Relaxed structures: ZnPSeS2

Sheets with different numbers of (001) layers were taken from layered ZnPSeS2, stacked as in the bulk. Indices refer to the conventional cell of the ordered crystal (C2/m). Each sheet stands free in vacuum, and its atoms and in-plane lattice relaxed.

ZnPSeS2 (C2/m), relaxed in rVV10 (our DFT code):
{"group": "C2/m", "cell": {"a": 6.237, "b": 10.538, "c": 6.961, "beta": 107.76}, "sites": [["P", "4i", 0.0627, 0.5, 0.1694], ["S", "8j", 0.2437, 0.3348, 0.2464], ["Se", "4i", 0.2461, 0, 0.2584], ["Zn", "4g", 0, 0.1705, 0]]}

ZnPSeS2 (C2/m), relaxed in r2SCAN+D3(BJ) (our DFT code):
{"group": "C2/m", "cell": {"a": 6.101, "b": 10.379, "c": 6.894, "beta": 106.98}, "sites": [["P", "4i", 0.0626, 0.5, 0.1668], ["S", "8j", 0.2446, 0.3344, 0.2401], ["Se", "4i", 0.2468, 0, 0.257], ["Zn", "4g", 0, 0.1694, 0]]}

ZnPSeS2 (C2/m), relaxed in r2SCAN+D4 (our DFT code):
{"group": "C2/m", "cell": {"a": 6.109, "b": 10.397, "c": 6.945, "beta": 106.78}, "sites": [["P", "4i", 0.062, 0.5, 0.1655], ["S", "8j", 0.2436, 0.3346, 0.238], ["Se", "4i", 0.2464, 0, 0.2554], ["Zn", "4g", 0, 0.1692, 0]]}

A sheet of ZnPSeS2 (C2/m), 1 layer, relaxed in HSE06+D3 (VASP):
10
Lattice="6.0379 -0.0195 0 -2.9254 5.2819 0 0 0 16.4288" pbc="T T F"
Se 2.593 4.385 6.488
S 2.508 0.89 6.635
S -0.428 2.627 6.635
P 1.53 2.587 7.121
Zn 4.538 0.868 8.214
Zn -1.425 4.395 8.214
P 1.583 2.676 9.308
S 3.541 2.636 9.793
S 0.604 4.373 9.793
Se 0.519 0.878 9.941

A sheet of ZnPSeS2 (C2/m), 1 layer, relaxed in rVV10 (our DFT code):
10
Lattice="6.1261 -0.0093 0 -2.959 5.3641 0 0 0 16.4288" pbc="T T F"
Se 2.654 4.487 6.467
S 2.563 0.915 6.597
S -0.433 2.687 6.597
P 1.561 2.639 7.093
Zn 4.6 0.893 8.214
Zn -1.433 4.462 8.214
P 1.606 2.716 9.336
S 3.6 2.668 9.831
S 0.604 4.44 9.831
Se 0.513 0.867 9.962

A sheet of ZnPSeS2 (C2/m), 1 layer, relaxed in r2SCAN+D3(BJ) (our DFT code):
10
Lattice="6.0321 -0.0231 0 -2.9257 5.2751 0 0 0 16.4288" pbc="T T F"
Se 2.594 4.386 6.491
S 2.512 0.871 6.641
S -0.446 2.621 6.641
P 1.526 2.58 7.116
Zn 4.532 0.864 8.214
Zn -1.425 4.388 8.214
P 1.58 2.672 9.313
S 3.553 2.631 9.788
S 0.594 4.381 9.788
Se 0.512 0.866 9.938

A sheet of ZnPSeS2 (C2/m), 1 layer, relaxed in r2SCAN+D4 (our DFT code):
10
Lattice="6.0364 -0.0231 0 -2.9278 5.2788 0 0 0 16.4288" pbc="T T F"
Se 2.595 4.388 6.491
S 2.513 0.873 6.642
S -0.446 2.623 6.642
P 1.527 2.582 7.116
Zn 4.535 0.865 8.214
Zn -1.426 4.391 8.214
P 1.582 2.674 9.313
S 3.554 2.633 9.787
S 0.595 4.383 9.787
Se 0.513 0.868 9.938

A sheet of ZnPSeS2 (C2/m), 2 layers, relaxed in HSE06+D3 (VASP):
20
Lattice="6.0332 -0.0164 0 -2.9204 5.2793 0 0 0 23.0561" pbc="T T F"
Se 2.584 4.369 6.43
S 2.498 0.874 6.571
S -0.437 2.611 6.571
P 1.52 2.57 7.057
Zn 4.513 0.85 8.153
Zn -1.429 4.364 8.153
P 1.569 2.652 9.244
S 3.524 2.608 9.736
S 0.588 4.345 9.736
Se 0.501 0.846 9.855
Se 1.553 2.627 13.201
S 4.563 0.848 13.32
S -1.454 4.408 13.32
P 0.486 0.821 13.812
Zn 3.574 2.607 14.903
Zn 0.563 4.388 14.903
P 0.534 0.903 15.999
S 2.491 0.862 16.486
S -0.444 2.599 16.486
Se 2.583 4.367 16.626

A sheet of ZnPSeS2 (C2/m), 2 layers, relaxed in rVV10 (our DFT code):
20
Lattice="6.1239 -0.004 0 -2.9533 5.3648 0 0 0 23.0561" pbc="T T F"
Se 2.653 4.486 6.464
S 2.563 0.915 6.585
S -0.433 2.686 6.585
P 1.56 2.638 7.085
Zn 4.58 0.891 8.203
Zn -1.426 4.443 8.203
P 1.599 2.703 9.33
S 3.591 2.65 9.835
S 0.593 4.423 9.835
Se 0.498 0.842 9.927
Se 1.594 2.696 13.129
S 4.626 0.884 13.221
S -1.454 4.479 13.221
P 0.493 0.834 13.726
Zn 3.636 2.643 14.853
Zn 0.565 4.459 14.853
P 0.532 0.9 15.971
S 2.525 0.851 16.471
S -0.47 2.623 16.471
Se 2.61 4.412 16.592

A sheet of ZnPSeS2 (C2/m), 2 layers, relaxed in r2SCAN+D3(BJ) (our DFT code):
20
Lattice="6.0261 -0.0193 0 -2.9195 5.2717 0 0 0 23.0561" pbc="T T F"
Se 2.587 4.375 6.507
S 2.506 0.862 6.649
S -0.451 2.611 6.649
P 1.52 2.569 7.129
Zn 4.508 0.854 8.223
Zn -1.423 4.361 8.223
P 1.569 2.653 9.328
S 3.539 2.607 9.808
S 0.58 4.358 9.808
Se 0.495 0.836 9.923
Se 1.555 2.63 13.133
S 4.537 0.84 13.248
S -1.449 4.38 13.248
P 0.481 0.813 13.728
Zn 3.568 2.593 14.833
Zn 0.554 4.376 14.833
P 0.53 0.897 15.927
S 2.501 0.855 16.407
S -0.456 2.604 16.407
Se 2.569 4.344 16.549

A sheet of ZnPSeS2 (C2/m), 2 layers, relaxed in r2SCAN+D4 (our DFT code):
20
Lattice="6.0327 -0.0198 0 -2.9231 5.2772 0 0 0 23.0561" pbc="T T F"
Se 2.583 4.367 6.48
S 2.501 0.854 6.624
S -0.457 2.603 6.624
P 1.515 2.561 7.103
Zn 4.508 0.844 8.196
Zn -1.432 4.358 8.196
P 1.566 2.648 9.302
S 3.537 2.602 9.78
S 0.577 4.353 9.78
Se 0.492 0.831 9.901
Se 1.56 2.638 13.156
S 4.547 0.847 13.276
S -1.448 4.393 13.276
P 0.486 0.822 13.754
Zn 3.576 2.605 14.86
Zn 0.561 4.389 14.86
P 0.537 0.908 15.953
S 2.509 0.866 16.432
S -0.449 2.616 16.432
Se 2.579 4.36 16.577
